Relaxed surfaces of Ba4Sc3O10 (I4/mmm)

Miller indices refer to the conventional cell with roughly a = 4.2 Å, c = 30.4 Å. A slab's termination, or an adsorbate's site, needn't be the most stable one. Unless it was free, the lattice is the bulk crystal's, which may come from another functional.

A (001) slab (4 Ba, 10 O and 3 Sc atoms, net moment 3 μB), relaxed in RPBE:
17
Lattice="4.2536 0 0 0 4.2536 0 0 0 28.609" pbc="T T F"
O 0 0 7.917
Ba 2.127 2.127 8.208
O 2.127 0 9.989
O 0 2.127 9.989
Sc 0 0 10.068
O 0 0 12.167
Ba 2.127 2.127 12.241
Sc 0 0 14.305
O 2.127 0 14.305
O 0 2.127 14.305
O 0 0 16.442
Ba 2.127 2.127 16.368
Sc 0 0 18.541
O 2.127 0 18.62
O 0 2.127 18.62
Ba 2.127 2.127 20.401
O 0 0 20.692

A (001) slab with O added as an adsorbate (8 Ba, 21 O and 6 Sc atoms, net moment 3.9 μB), relaxed in RPBE with the first 24 atoms held:
35
Lattice="4.2536 4.2536 0 -4.2536 4.2536 0 0 0 28.609" pbc="T T F"
O 0 0 6.667
O 0 4.254 6.667
Ba -2.127 2.127 6.958
Ba 2.127 2.127 6.958
O 0 2.127 8.739
O -2.127 4.254 8.739
O 2.127 4.254 8.739
O 0 6.38 8.739
Sc 0 0 8.818
Sc 0 4.254 8.818
O 0 0 10.917
O 0 4.254 10.917
Ba -2.127 2.127 10.991
Ba 2.127 2.127 10.991
Sc 0 0 13.055
O 0 2.127 13.055
O -2.127 4.254 13.055
Sc 0 4.254 13.055
O 2.127 4.254 13.055
O 0 6.38 13.055
Ba -2.127 2.127 15.118
Ba 2.127 2.127 15.118
O 0 0 15.192
O 0 4.254 15.192
Sc 0.016 4.142 17.147
Sc -0.024 0.167 17.159
O 0.012 2.172 17.541
O -2.031 4.431 17.508
O 2.059 4.444 17.462
O 0.009 6.721 18.063
O -0.01 7.71 19.233
Ba 2.042 2.053 19.337
Ba -2.003 2.159 19.348
O 0.118 3.977 20.1
O -1.017 4.289 20.855

A (001) slab (8 Ba, 20 O and 6 Sc atoms, net moment 3.9 μB), relaxed in RPBE with the first 24 atoms held:
34
Lattice="4.2536 4.2536 0 -4.2536 4.2536 0 0 0 28.609" pbc="T T F"
O 0 0 6.667
O 0 4.254 6.667
Ba -2.127 2.127 6.958
Ba 2.127 2.127 6.958
O 0 2.127 8.739
O -2.127 4.254 8.739
O 2.127 4.254 8.739
O 0 6.38 8.739
Sc 0 0 8.818
Sc 0 4.254 8.818
O 0 0 10.917
O 0 4.254 10.917
Ba -2.127 2.127 10.991
Ba 2.127 2.127 10.991
Sc 0 0 13.055
O 0 2.127 13.055
O -2.127 4.254 13.055
Sc 0 4.254 13.055
O 2.127 4.254 13.055
O 0 6.38 13.055
Ba -2.127 2.127 15.118
Ba 2.127 2.127 15.118
O 0 0 15.192
O 0 4.254 15.192
Sc 0 0.146 17.14
O 0.006 2.13 17.424
Sc 0.001 4.131 17.434
O -2.094 4.423 17.397
O 2.094 4.435 17.392
O -0.005 6.737 18.088
Ba -1.995 2.078 19.271
Ba 1.992 2.075 19.277
O -0.003 7.705 19.273
O 0.003 3.935 19.543

A (001) slab with CO added as an adsorbate (8 Ba, 1 C, 21 O and 6 Sc atoms, net moment 3.9 μB), relaxed in RPBE with the first 24 atoms held:
36
Lattice="4.2536 4.2536 0 -4.2536 4.2536 0 0 0 28.609" pbc="T T F"
O 0 0 6.667
O 0 4.254 6.667
Ba -2.127 2.127 6.958
Ba 2.127 2.127 6.958
O 0 2.127 8.739
O -2.127 4.254 8.739
O 2.127 4.254 8.739
O 0 6.38 8.739
Sc 0 0 8.818
Sc 0 4.254 8.818
O 0 0 10.917
O 0 4.254 10.917
Ba -2.127 2.127 10.991
Ba 2.127 2.127 10.991
Sc 0 0 13.055
O 0 2.127 13.055
O -2.127 4.254 13.055
Sc 0 4.254 13.055
O 2.127 4.254 13.055
O 0 6.38 13.055
Ba -2.127 2.127 15.118
Ba 2.127 2.127 15.118
O 0 0 15.192
O 0 4.254 15.192
Sc 0.001 4.253 17.149
Sc 0 8.506 17.13
O 0 2.113 17.535
O 0.002 6.39 17.536
O -2.131 4.253 17.6
O 2.131 4.251 17.601
Ba -2.111 2.124 19.29
Ba -2.113 6.385 19.292
O -0.085 3.125 20.742
O -0.09 5.383 20.752
C 0.54 4.256 20.877
O 1.831 4.256 21.02

A (001) slab with CO added as an adsorbate (8 Ba, 1 C, 21 O and 6 Sc atoms, net moment 4 μB), relaxed in RPBE with the first 24 atoms held:
36
Lattice="4.2536 4.2536 0 -4.2536 4.2536 0 0 0 28.609" pbc="T T F"
O 0 0 6.667
O 0 4.254 6.667
Ba -2.127 2.127 6.958
Ba 2.127 2.127 6.958
O 0 2.127 8.739
O -2.127 4.254 8.739
O 2.127 4.254 8.739
O 0 6.38 8.739
Sc 0 0 8.818
Sc 0 4.254 8.818
O 0 0 10.917
O 0 4.254 10.917
Ba -2.127 2.127 10.991
Ba 2.127 2.127 10.991
Sc 0 0 13.055
O 0 2.127 13.055
O -2.127 4.254 13.055
Sc 0 4.254 13.055
O 2.127 4.254 13.055
O 0 6.38 13.055
Ba -2.127 2.127 15.118
Ba 2.127 2.127 15.118
O 0 0 15.192
O 0 4.254 15.192
Sc 0.001 8.505 17.106
Sc 0.004 4.237 17.394
O 0.004 6.431 17.539
O 0.004 2.067 17.607
O -2.181 4.24 17.565
O 2.184 4.24 17.58
Ba -2.085 6.339 19.099
Ba 2.101 6.353 19.092
O -0.025 4.37 19.577
O -3.95 4.014 21.91
C -3.593 3.657 22.974
O -3.237 3.303 24.033

A (001) slab with C added as an adsorbate (8 Ba, 1 C, 20 O and 6 Sc atoms, net moment 4 μB), relaxed in RPBE with the first 24 atoms held:
35
Lattice="4.2536 4.2536 0 -4.2536 4.2536 0 0 0 28.609" pbc="T T F"
O 0 0 6.667
O 0 4.254 6.667
Ba -2.127 2.127 6.958
Ba 2.127 2.127 6.958
O 0 2.127 8.739
O -2.127 4.254 8.739
O 2.127 4.254 8.739
O 0 6.38 8.739
Sc 0 0 8.818
Sc 0 4.254 8.818
O 0 0 10.917
O 0 4.254 10.917
Ba -2.127 2.127 10.991
Ba 2.127 2.127 10.991
Sc 0 0 13.055
O 0 2.127 13.055
O -2.127 4.254 13.055
Sc 0 4.254 13.055
O 2.127 4.254 13.055
O 0 6.38 13.055
Ba -2.127 2.127 15.118
Ba 2.127 2.127 15.118
O 0 0 15.192
O 0 4.254 15.192
Sc 0 0 17.283
Sc 0 4.254 17.283
O -0.007 2.127 17.365
O -2.127 4.247 17.365
O 2.127 4.261 17.365
O 0.007 6.38 17.365
Ba -2.127 2.127 19.211
Ba 2.127 2.127 19.241
O 0 0 19.414
O 0 4.254 19.414
C 2.127 2.127 22.358

A (001) slab with C added as an adsorbate (8 Ba, 1 C, 20 O and 6 Sc atoms, net moment 3.9 μB), relaxed in RPBE with the first 24 atoms held:
35
Lattice="4.2536 4.2536 0 -4.2536 4.2536 0 0 0 28.609" pbc="T T F"
O 0 0 6.667
O 0 4.254 6.667
Ba -2.127 2.127 6.958
Ba 2.127 2.127 6.958
O 0 2.127 8.739
O -2.127 4.254 8.739
O 2.127 4.254 8.739
O 0 6.38 8.739
Sc 0 0 8.818
Sc 0 4.254 8.818
O 0 0 10.917
O 0 4.254 10.917
Ba -2.127 2.127 10.991
Ba 2.127 2.127 10.991
Sc 0 0 13.055
O 0 2.127 13.055
O -2.127 4.254 13.055
Sc 0 4.254 13.055
O 2.127 4.254 13.055
O 0 6.38 13.055
Ba -2.127 2.127 15.118
Ba 2.127 2.127 15.118
O 0 0 15.192
O 0 4.254 15.192
Sc 0 0.002 17.117
Sc 0 4.252 17.109
O -2.12 4.254 17.645
O 2.121 4.254 17.644
O 0 2.131 17.697
O 0 6.375 17.67
Ba -2.114 6.385 19.153
Ba 2.114 6.385 19.153
C 0.002 8.136 20.968
O -3.096 4.343 21.064
O 3.102 4.348 21.063

A (001) slab (4 Ba, 10 O and 3 Sc atoms, net moment 3 μB), relaxed in r2SCAN:
17
Lattice="4.1807 0 0 0 4.1807 0 0 0 28.3845" pbc="T T F"
O 0 0 7.915
Ba 2.09 2.09 8.183
Sc 0 0 10.032
O 2.09 0 9.954
O 0 2.09 9.954
O 0 0 12.093
Ba 2.09 2.09 12.146
Sc 0 0 14.192
O 2.09 0 14.192
O 0 2.09 14.192
Ba 2.09 2.09 16.239
O 0 0 16.291
Sc 0 0 18.352
O 2.09 0 18.43
O 0 2.09 18.43
Ba 2.09 2.09 20.201
O 0 0 20.47

A (112) slab (16 Ba, 40 O and 12 Sc atoms, net moment 8 μB), relaxed in r2SCAN:
68
Lattice="5.9123 0 0 0 15.285 0 0 0 27.4014" pbc="T T F"
O 0.543 9.936 7.548
O 1.871 0.221 8.351
Ba 2.738 9.216 8.361
O 5.621 13.387 8.6
Sc 5.871 11.396 8.689
O 1.809 4.344 9.229
Ba 2.961 13.298 9.17
O 5.17 5.871 9.396
Sc 0.045 15.281 9.398
O 5.608 2.036 9.583
O 4.28 10.804 9.707
Ba 2.938 2.001 9.934
O 1.408 11.074 9.971
Sc 0.004 3.887 10.189
O 5.773 6.207 10.57
O 1.453 14.992 10.738
O 4.401 14.971 10.712
Ba 2.864 5.975 10.889
O 2.733 8.564 10.887
Ba 5.866 8.931 11.163
Sc 2.914 10.67 11.432
O 1.41 3.759 11.597
O 4.393 3.932 11.56
O 3.004 12.684 11.808
Ba 5.908 12.761 12.006
Sc 2.975 14.72 12.268
O 2.971 1.477 12.642
Ba 5.897 1.393 12.749
O 4.43 10.344 12.821
O 1.468 10.365 12.875
Sc 2.951 3.477 13.105
Ba 5.867 5.276 13.512
O 2.874 5.616 13.558
O 1.459 14.423 13.671
O 4.415 14.431 13.731
O 5.83 7.954 13.843
Ba 2.911 8.293 13.889
Sc 5.907 10.093 14.296
O 4.424 3.205 14.526
O 1.474 3.226 14.58
Ba 2.941 12.177 14.652
O 0.015 12.092 14.759
Sc 0.019 14.135 15.134
Ba 2.952 0.809 15.395
O 0.048 0.886 15.594
O 1.437 9.638 15.842
O 4.366 9.811 15.805
Sc 5.87 2.9 15.97
Ba 2.91 4.639 16.239
O 5.689 5.006 16.514
Ba 5.82 7.595 16.512
O 1.445 13.884 16.689
O 4.409 13.863 16.663
O 2.817 7.363 16.832
Sc 2.96 9.683 17.213
O 4.364 2.496 17.431
Ba 5.894 11.569 17.468
O 1.324 2.765 17.694
O 2.652 11.534 17.818
O 2.214 7.699 18.005
Sc 3.002 13.574 18.004
Ba 0.004 0.272 18.231
O 4.765 9.226 18.172
Sc 2.915 2.174 18.713
O 2.665 0.183 18.801
Ba 5.695 4.354 19.041
O 4.827 13.349 19.05
O 3.499 3.634 19.854

A (105) slab (12 Ba, 30 O and 9 Sc atoms, net moment 7 μB), relaxed in r2SCAN with the first 19 atoms held:
51
Lattice="4.1807 0 0 -2.0903 18.2792 0 0 0 25.7244" pbc="T T F"
Ba 0 9.218 10.965
O 0 17.054 11.33
O 0 6.327 11.498
Sc 2.09 6.327 11.498
O 2.09 13.88 11.666
Ba 0 3.436 12.031
O 2.09 10.947 12.17
O 0 0.512 12.541
Sc 2.09 0.513 12.541
O 2.09 8.044 12.694
O 2.09 5.132 13.213
Ba 0 12.482 13.239
Ba 2.09 16.061 13.186
O 2.09 2.22 13.731
O 0 9.752 13.885
Sc 2.09 9.751 13.884
O 0 17.596 14.255
Ba 0 6.828 14.395
O 0 14.663 14.76
O 0 8.467 7.835
Sc 2.09 8.823 8.217
O 2.09 14.511 8.293
O 2.09 0.928 8.443
O 2.09 15.794 8.507
O 0 3.158 8.855
Ba 0 5.934 8.856
Sc 2.09 2.897 9.167
O 2.09 10.344 9.365
O 2.09 7.452 9.625
Ba 0 0.09 9.796
Ba 0 14.8 10.125
O 2.09 4.662 10.158
O 0 12.247 10.442
Sc 2.09 11.995 10.541
O 2.09 1.745 10.755
Sc 2.09 3.915 14.788
O 0 4.008 15.023
Ba 0 1.049 15.311
O 2.09 11.374 15.33
O 2.09 8.502 15.763
O 2.09 16.432 15.847
Sc 0 16.5 15.974
Ba 0 10.127 16.417
Ba 2.09 13.829 16.367
O 2.09 5.512 16.476
O 2.09 0.206 16.739
O 2.09 2.788 16.81
Sc 2.09 7.275 17.252
O 0 14.836 17.294
Ba 0 4.271 17.502
O 0 7.424 17.713

A (101) slab (12 Ba, 30 O and 9 Sc atoms, net moment 9 μB), relaxed in r2SCAN with the first 19 atoms held:
51
Lattice="4.1807 0 0 -2.0903 15.1414 0 0 0 27.9309" pbc="T T F"
O 2.09 10.141 11.75
Ba 0 12.228 12.041
O 2.09 14.276 12.326
Ba 2.09 1.182 12.611
O 0 3.269 12.902
Ba 2.09 5.122 13.161
O 2.09 7.755 13.528
O 0 9.852 13.82
Sc 2.09 9.853 13.82
O 2.09 11.915 14.107
O 0 13.987 14.396
Sc 2.09 13.987 14.396
O 0 0.918 14.685
Sc 0 2.98 14.973
O 2.09 2.981 14.973
O 0 5.078 15.265
Ba 0 7.711 15.632
O 2.09 9.564 15.89
Ba 0 11.651 16.181
O 2.09 14.573 8.076
Ba 0 12.842 8.197
O 0 4.067 8.724
Ba 2.09 1.704 8.813
Ba 2.09 5.738 9.162
O 0 10.479 9.464
O 2.09 8.246 9.679
O 2.09 12.49 9.656
Sc 2.09 10.244 9.792
O 0 14.544 10.208
O 0 1.475 10.317
Sc 2.09 14.549 10.334
O 2.09 3.469 10.784
O 0 5.612 10.835
Sc 0 3.49 10.883
Ba 0 8.249 11.508
O 2.09 13.734 16.49
Ba 2.09 0.549 16.673
O 0 2.702 17.138
Ba 2.09 4.556 17.195
O 2.09 7.159 17.788
O 0 9.278 17.828
Sc 2.09 9.421 17.99
O 2.09 11.446 18.181
Sc 2.09 13.44 18.446
O 0 13.413 18.664
O 0 0.349 18.751
O 0 4.404 18.941
Sc 0 2.293 19.082
O 2.09 2.325 19.373
Ba 0 7.031 19.548
O 2.09 8.388 19.793
